Relaxed structures: Hf(0001) on BeO(10−10) (wurtzite structure)

The metal film is strained to fit the substrate, and the learned potential PET-MAD placed it. DFT then relaxed the substrate's upper half and the film's two nearest planes, with the rest of the film rigid.

The substrate's slab alone (48 Be and 48 O atoms), relaxed in r2SCAN+rVV10:
96
Lattice="5.3734 0 0 0 13.0873 0 0 0 28.6707" pbc="T T F"
O 2.686 2.053 5.5
O 5.372 2.053 5.5
O 2.686 6.415 5.5
O 5.372 6.415 5.5
O 2.686 10.778 5.5
O 5.372 10.778 5.5
Be 0 3.52 5.75
Be 2.686 3.52 5.75
Be 0 7.883 5.75
Be 2.686 7.883 5.75
Be 0 12.245 5.75
Be 2.686 12.245 5.75
Be 1.343 1.495 6.079
Be 4.029 1.495 6.079
Be 1.343 5.857 6.079
Be 4.029 5.857 6.079
Be 1.343 10.22 6.079
Be 4.029 10.22 6.079
O 1.342 4.211 6.15
O 4.029 4.211 6.15
O 1.342 8.573 6.15
O 4.029 8.573 6.15
O 1.342 12.936 6.15
O 4.029 12.936 6.15
Be 1.343 0.046 7.84
Be 4.03 0.046 7.84
O 1.343 1.653 7.819
O 4.03 1.653 7.819
Be 1.343 4.408 7.84
Be 4.03 4.408 7.84
O 1.343 6.016 7.819
O 4.03 6.016 7.819
Be 1.343 8.771 7.84
Be 4.03 8.771 7.84
O 1.343 10.378 7.819
O 4.03 10.378 7.819
Be 0 2.186 8.544
Be 2.687 2.186 8.544
O 0 3.834 8.544
O 2.687 3.834 8.544
Be 0 6.549 8.544
Be 2.687 6.549 8.544
O 0 8.196 8.544
O 2.687 8.196 8.544
Be 0 10.911 8.544
Be 2.687 10.911 8.544
O 0 12.559 8.544
O 2.687 12.559 8.544
Be 2.684 0.004 10.136
Be 5.371 0.004 10.136
O 2.684 1.651 10.136
O 5.371 1.651 10.136
Be 2.684 4.367 10.136
Be 5.371 4.367 10.136
O 2.684 6.013 10.136
O 5.371 6.013 10.136
Be 2.684 8.729 10.136
Be 5.371 8.729 10.136
O 2.684 10.376 10.136
O 5.371 10.376 10.136
Be 1.341 2.225 10.828
Be 4.027 2.225 10.828
O 1.341 3.831 10.846
O 4.027 3.831 10.846
Be 1.341 6.587 10.828
Be 4.027 6.587 10.828
O 1.341 8.193 10.846
O 4.027 8.193 10.846
Be 1.341 10.95 10.828
Be 4.027 10.95 10.828
O 1.341 12.556 10.846
O 4.027 12.556 10.846
O 1.34 2.026 12.523
O 4.026 2.026 12.523
O 1.34 6.389 12.523
O 4.026 6.389 12.523
O 1.34 10.751 12.523
O 4.026 10.751 12.523
Be 1.34 3.671 12.6
Be 4.026 3.671 12.6
Be 1.34 8.033 12.6
Be 4.026 8.033 12.6
Be 1.34 12.396 12.6
Be 4.026 12.396 12.6
Be 2.683 1.335 12.916
Be 5.37 1.335 12.916
Be 2.683 5.698 12.916
Be 5.37 5.698 12.916
Be 2.683 10.06 12.916
Be 5.37 10.06 12.916
O 2.683 4.232 13.167
O 5.37 4.232 13.167
O 2.683 8.594 13.167
O 5.37 8.594 13.167
O 2.683 12.957 13.166
O 5.37 12.957 13.166

The strained film alone (32 Hf atoms), relaxed in r2SCAN+rVV10:
32
Lattice="5.3734 0 0 0 13.0873 0 0 0 28.6707" pbc="T T F"
Hf 3.732 0.214 15.185
Hf 1.046 1.85 15.185
Hf 3.732 3.486 15.185
Hf 1.046 5.122 15.185
Hf 3.732 6.758 15.185
Hf 1.046 8.394 15.185
Hf 3.732 10.03 15.185
Hf 1.046 11.666 15.185
Hf 1.878 0.214 17.539
Hf 4.564 1.85 17.539
Hf 1.878 3.486 17.539
Hf 4.564 5.122 17.539
Hf 1.878 6.758 17.539
Hf 4.564 8.394 17.539
Hf 1.878 10.03 17.539
Hf 4.564 11.666 17.539
Hf 3.803 0.216 20.168
Hf 1.116 1.852 20.168
Hf 3.803 3.488 20.168
Hf 1.116 5.124 20.168
Hf 3.803 6.76 20.168
Hf 1.116 8.396 20.168
Hf 3.803 10.032 20.168
Hf 1.116 11.668 20.168
Hf 2.011 0.216 22.681
Hf 4.698 1.852 22.681
Hf 2.011 3.488 22.681
Hf 4.698 5.124 22.681
Hf 2.011 6.76 22.681
Hf 4.698 8.396 22.681
Hf 2.011 10.032 22.681
Hf 4.698 11.668 22.681
